Relaxed crystal structures

TlGeIO6 (P312), relaxed in r2SCAN:
{"group": "P312", "cell": {"a": 5.038, "c": 6.366}, "sites": [["Tl", "1a", 0, 0, 0], ["Ge", "1d", "1/3", "2/3", 0.5], ["I", "1f", "2/3", "1/3", 0.5], ["O", "6l", 0.3827, 0.0018, 0.6678]]}

HfSnGeO6 (P312), relaxed in r2SCAN:
{"group": "P312", "cell": {"a": 5.059, "c": 4.543}, "sites": [["Hf", "1a", 0, 0, 0], ["Ge", "1d", "1/3", "2/3", 0.5], ["Sn", "1f", "2/3", "1/3", 0.5], ["O", "6l", 0.3311, -0.0221, 0.7346]]}

InGeSbO6 (P312), relaxed in r2SCAN:
{"group": "P312", "cell": {"a": 5.059, "c": 4.602}, "sites": [["In", "1a", 0, 0, 0], ["Ge", "1d", "1/3", "2/3", 0.5], ["Sb", "1f", "2/3", "1/3", 0.5], ["O", "6l", 0.3517, -0.0119, 0.7284]]}

InGeTaO6 (P312), relaxed in r2SCAN:
{"group": "P312", "cell": {"a": 5.072, "c": 4.593}, "sites": [["In", "1a", 0, 0, 0], ["Ge", "1d", "1/3", "2/3", 0.5], ["Ta", "1f", "2/3", "1/3", 0.5], ["O", "6l", 0.3506, -0.0124, 0.7274]]}

LuGeSbO6 (P312), relaxed in r2SCAN:
{"group": "P312", "cell": {"a": 5.06, "c": 4.786}, "sites": [["Lu", "1a", 0, 0, 0], ["Ge", "1d", "1/3", "2/3", 0.5], ["Sb", "1f", "2/3", "1/3", 0.5], ["O", "6l", 0.354, -0.0119, 0.7222]]}

YSnSbO6 (P312), relaxed in r2SCAN:
{"group": "P312", "cell": {"a": 5.291, "c": 4.859}, "sites": [["Y", "1a", 0, 0, 0], ["Sn", "1d", "1/3", "2/3", 0.5], ["Sb", "1f", "2/3", "1/3", 0.5], ["O", "6l", 0.3614, 0.0106, 0.7254]]}

KGeIO6 (P312), relaxed in r2SCAN:
{"group": "P312", "cell": {"a": 5.028, "c": 6.049}, "sites": [["K", "1a", 0, 0, 0], ["Ge", "1d", "1/3", "2/3", 0.5], ["I", "1f", "2/3", "1/3", 0.5], ["O", "6l", 0.3822, 0.002, 0.6765]]}

LuSnSbO6 (Pna21), relaxed in r2SCAN:
{"group": "Pna2_1", "cell": {"a": 11.142, "b": 5.238, "c": 7.443}, "sites": [["Lu", "4a", 0.4537, 0.0425, 0.25], ["Sb", "4a", 0.3623, 0.5526, 0.5061], ["Sn", "4a", 0.3557, 0.5516, 0.9955], ["O", "4a", 0.2985, 0.8838, 0.4275], ["O", "4a", 0.2919, 0.902, 0.0686], ["O", "4a", 0.4753, 0.2567, 0.5464], ["O", "4a", 0.4789, 0.2569, 0.956], ["O", "4a", 0.6122, 0.3053, 0.2466], ["O", "4a", 0.3562, 0.4155, 0.257]]}

LuSnSbO6 (P21/c), relaxed in r2SCAN:
{"group": "P2_1/n", "cell": {"a": 5.693, "b": 5.282, "c": 14.706, "beta": 90.3}, "sites": [["Lu", "4e", 0.1892, 0.7525, 0.0004], ["Sb", "4e", 0.3349, 0.288, 0.1668], ["Sn", "4e", 0.6717, 0.7927, 0.1664], ["O", "4e", 0.0978, 0.4205, 0.0876], ["O", "4e", 0.899, 0.9174, 0.0782], ["O", "4e", 0.4065, 0.9832, 0.0956], ["O", "4e", 0.5773, 0.4744, 0.096], ["O", "4e", 0.1223, 0.116, 0.256], ["O", "4e", 0.8893, 0.6308, 0.26]]}

YSnSbO6 (Pna21), relaxed in r2SCAN:
{"group": "Pna2_1", "cell": {"a": 11.16, "b": 5.312, "c": 7.494}, "sites": [["Y", "4a", 0.4547, 0.0428, 0.25], ["Sb", "4a", 0.3616, 0.5515, 0.5054], ["Sn", "4a", 0.3558, 0.5506, 0.9959], ["O", "4a", 0.2972, 0.8793, 0.43], ["O", "4a", 0.2914, 0.8974, 0.0659], ["O", "4a", 0.4749, 0.2601, 0.5439], ["O", "4a", 0.4794, 0.2605, 0.9583], ["O", "4a", 0.6146, 0.314, 0.2463], ["O", "4a", 0.3562, 0.4215, 0.2567]]}

YSnSbO6 (P-31c), relaxed in r2SCAN:
{"group": "P-31c", "cell": {"a": 5.292, "c": 9.71}, "sites": [["Y", "2b", 0, 0, 0], ["Sn", "2c", "1/3", "2/3", 0.25], ["Sb", "2d", "2/3", "1/3", 0.25], ["O", "12i", 0.3616, 0.0109, 0.1372]]}
